Relaxed crystal structures

Al2O3 (Pbcn), relaxed in r2SCANh:
{"group": "Pbcn", "cell": {"a": 6.997, "b": 4.785, "c": 4.925}, "sites": [["Al", "8d", 0.1092, 0.2479, 0.0311], ["O", "4c", 0, 0.9501, 0.25], ["O", "8d", 0.1541, 0.3929, 0.398]]}
